Relaxed structures from a DFT study of gaseous Ge(OH)(hfac); name: (hexafluoroacetylacetonato)(hydroxo)germanium

They can include metastable forms and fragments. An ion may have rearranged or come apart. Learned potentials proposed many of the starting structures.

The neutral form of Ge(OH)(hfac) (5 C, 6 F, 1 Ge, 2 H and 3 O atoms, singlet), relaxed in ωB97X-D3(BJ):
17
pbc="F F F"
Ge -2.499 0.282 -0.845
O -1.979 -1.367 -1.339
H -2.654 -1.856 -1.822
F -0.58 0.119 3.494
C -0.115 -0.732 2.569
F -0.721 -1.914 2.737
F 1.199 -0.902 2.78
C -0.413 -0.183 1.156
O -1.644 0.008 0.946
C 0.644 0.079 0.283
C 0.398 0.699 -0.944
C 1.587 1.12 -1.835
F 1.445 0.61 -3.063
F 2.762 0.702 -1.341
F 1.629 2.457 -1.932
O -0.724 1.013 -1.43
H 1.665 -0.135 0.587

The cation of Ge(OH)(hfac) (5 C, 6 F, 1 Ge, 2 H and 3 O atoms, charge +1, doublet), relaxed in ωB97X-D3(BJ):
17
pbc="F F F"
Ge 2.038 -1.19 0.12
O 2.414 -1.639 1.751
H 3.241 -2.118 1.921
F 1.349 3.127 -0.922
C 0.513 2.685 0.015
F 0.943 3.059 1.216
F -0.702 3.182 -0.2
C 0.483 1.136 -0.046
O 1.638 0.611 0.188
C -0.691 0.442 -0.322
C -0.714 -0.95 -0.347
C -2.024 -1.731 -0.623
F -1.833 -2.521 -1.678
F -2.313 -2.469 0.445
F -3.024 -0.89 -0.87
O 0.292 -1.73 -0.14
H -1.611 0.996 -0.506

The anion of Ge(OH)(hfac) (5 C, 6 F, 1 Ge, 2 H and 3 O atoms, charge -1, doublet), relaxed in ωB97X-D3(BJ):
17
pbc="F F F"
Ge 2.603 -0.332 0.299
O 1.842 -1.646 1.323
H 0.877 -1.629 1.296
F -0.365 3.155 1.647
C -0.637 1.827 1.765
F -0.351 1.512 3.055
F -1.981 1.703 1.63
C 0.133 0.992 0.779
O 1.448 1.099 0.909
C -0.526 0.217 -0.178
C 0.161 -0.519 -1.147
C -0.578 -1.292 -2.204
F -0.271 -0.877 -3.463
F -0.292 -2.62 -2.18
F -1.927 -1.19 -2.09
O 1.479 -0.603 -1.257
H -1.615 0.203 -0.183

The neutral form of Ge(hfac) (5 C, 6 F, 1 Ge, 1 H and 2 O atoms, doublet), relaxed in ωB97X-D3(BJ):
15
pbc="F F F"
Ge 2.54 -0.801 0.956
F -0.392 2.201 2.646
C -0.272 2.213 1.303
F -1.491 2.446 0.784
F 0.513 3.265 0.991
C 0.308 0.92 0.79
O 1.527 0.651 1.318
C -0.341 0.107 -0.127
C 0.198 -1.081 -0.597
C -0.5 -1.97 -1.594
F -0.717 -3.202 -1.089
F -1.692 -1.462 -1.959
F 0.236 -2.131 -2.713
O 1.401 -1.573 -0.214
H -1.318 0.416 -0.495

The cation of Ge(hfac) (5 C, 6 F, 1 Ge, 1 H and 2 O atoms, charge +1, singlet), relaxed in ωB97X-D3(BJ):
15
pbc="F F F"
Ge -1.469 -1.633 1.893
F -1.215 2.864 1.449
C -0.035 2.279 1.261
F 0.614 2.889 0.274
F 0.685 2.347 2.379
C -0.269 0.787 0.918
O -0.932 0.156 1.827
C 0.21 0.226 -0.261
C -0.021 -1.119 -0.534
C 0.482 -1.779 -1.84
F 1.22 -2.841 -1.528
F 1.21 -0.921 -2.549
F -0.577 -2.16 -2.552
O -0.665 -1.932 0.233
H 0.764 0.839 -0.971

The anion of Ge(hfac) (5 C, 6 F, 1 Ge, 1 H and 2 O atoms, charge -1, triplet), relaxed in ωB97X-D3(BJ):
15
pbc="F F F"
Ge 2.741 -0.609 0.673
F -0.53 2.198 2.641
C -0.292 2.185 1.302
F -1.481 2.448 0.702
F 0.5 3.265 1.065
C 0.328 0.896 0.838
O 1.475 0.623 1.446
C -0.288 0.11 -0.137
C 0.223 -1.12 -0.555
C -0.511 -1.967 -1.557
F -0.877 -3.177 -1.051
F -1.651 -1.387 -2.009
F 0.236 -2.248 -2.656
O 1.352 -1.674 -0.134
H -1.224 0.458 -0.569
